Relaxed surfaces of Mg3Ga2HgPt6 (I4/mmm)

Miller indices refer to the conventional cell with roughly a = 4.1 Å, c = 43.9 Å. A slab's termination, or an adsorbate's site, needn't be the most stable one. Unless it was free, the lattice is the bulk crystal's, which may come from another functional.

A (001) slab (4 Ga, 2 Hg, 6 Mg and 12 Pt atoms), relaxed in RPBE:
24
Lattice="4.1784 0 0 0 4.1784 0 0 0 36.7382" pbc="T T F"
Hg 0 0 7.275
Pt 2.089 0 9.402
Pt 0 2.089 9.402
Ga 2.089 2.089 10.986
Mg 0 0 11.115
Pt 2.089 0 12.93
Pt 0 2.089 12.93
Mg 0 0 14.715
Ga 2.089 2.089 14.717
Pt 2.089 0 16.479
Pt 0 2.089 16.479
Mg 0 0 18.369
Mg 2.089 2.089 18.369
Pt 2.089 0 20.259
Pt 0 2.089 20.259
Mg 0 0 22.023
Ga 2.089 2.089 22.021
Pt 2.089 0 23.808
Pt 0 2.089 23.808
Mg 0 0 25.623
Ga 2.089 2.089 25.752
Pt 2.089 0 27.336
Pt 0 2.089 27.336
Hg 0 0 29.463

A (001) slab with Cl added as an adsorbate (1 Cl, 8 Ga, 4 Hg, 12 Mg and 24 Pt atoms), relaxed in RPBE with the first 42 atoms held:
49
Lattice="4.1784 4.1784 0 -4.1784 4.1784 0 0 0 36.7382" pbc="T T F"
Hg 0 0 6.025
Hg 0 4.178 6.025
Pt 0 2.089 8.152
Pt -2.089 4.178 8.152
Pt 2.089 4.178 8.152
Pt 0 6.268 8.152
Ga -2.089 2.089 9.736
Ga 2.089 2.089 9.736
Mg 0 0 9.865
Mg 0 4.178 9.865
Pt 0 2.089 11.68
Pt -2.089 4.178 11.68
Pt 2.089 4.178 11.68
Pt 0 6.268 11.68
Mg 0 0 13.465
Ga -2.089 2.089 13.467
Ga 2.089 2.089 13.467
Mg 0 4.178 13.465
Pt 0 2.089 15.229
Pt -2.089 4.178 15.229
Pt 2.089 4.178 15.229
Pt 0 6.268 15.229
Mg 0 0 17.119
Mg -2.089 2.089 17.119
Mg 2.089 2.089 17.119
Mg 0 4.178 17.119
Pt 0 2.089 19.009
Pt -2.089 4.178 19.009
Pt 2.089 4.178 19.009
Pt 0 6.268 19.009
Mg 0 0 20.773
Ga -2.089 2.089 20.771
Ga 2.089 2.089 20.771
Mg 0 4.178 20.773
Pt 0 2.089 22.558
Pt -2.089 4.178 22.558
Pt 2.089 4.178 22.558
Pt 0 6.268 22.558
Mg 0 0 24.373
Mg 0 4.178 24.373
Ga -2.089 2.089 24.502
Ga 2.089 2.089 24.502
Pt 0 2.092 26.082
Pt -2.086 4.178 26.082
Pt 2.086 4.178 26.082
Pt 0 6.265 26.082
Hg 0 0 28.099
Hg 0 4.178 28.201
Cl 0 0 30.479

A (001) slab with Cl added as an adsorbate (1 Cl, 8 Ga, 4 Hg, 12 Mg and 24 Pt atoms), relaxed in RPBE with the first 42 atoms held:
49
Lattice="4.1784 4.1784 0 -4.1784 4.1784 0 0 0 36.7382" pbc="T T F"
Hg 0 0 6.025
Hg 0 4.178 6.025
Pt 0 2.089 8.152
Pt -2.089 4.178 8.152
Pt 2.089 4.178 8.152
Pt 0 6.268 8.152
Ga -2.089 2.089 9.736
Ga 2.089 2.089 9.736
Mg 0 0 9.865
Mg 0 4.178 9.865
Pt 0 2.089 11.68
Pt -2.089 4.178 11.68
Pt 2.089 4.178 11.68
Pt 0 6.268 11.68
Mg 0 0 13.465
Ga -2.089 2.089 13.467
Ga 2.089 2.089 13.467
Mg 0 4.178 13.465
Pt 0 2.089 15.229
Pt -2.089 4.178 15.229
Pt 2.089 4.178 15.229
Pt 0 6.268 15.229
Mg 0 0 17.119
Mg -2.089 2.089 17.119
Mg 2.089 2.089 17.119
Mg 0 4.178 17.119
Pt 0 2.089 19.009
Pt -2.089 4.178 19.009
Pt 2.089 4.178 19.009
Pt 0 6.268 19.009
Mg 0 0 20.773
Ga -2.089 2.089 20.771
Ga 2.089 2.089 20.771
Mg 0 4.178 20.773
Pt 0 2.089 22.558
Pt -2.089 4.178 22.558
Pt 2.089 4.178 22.558
Pt 0 6.268 22.558
Mg 0 0 24.373
Mg 0 4.178 24.373
Ga -2.089 2.089 24.502
Ga 2.089 2.089 24.502
Pt 2.086 4.178 26.032
Pt -0.002 2.092 26.076
Pt -0.002 6.264 26.076
Pt -2.09 4.178 26.184
Hg 0.047 4.178 28.135
Hg 4.155 4.178 28.123
Cl 2.163 4.178 29.882
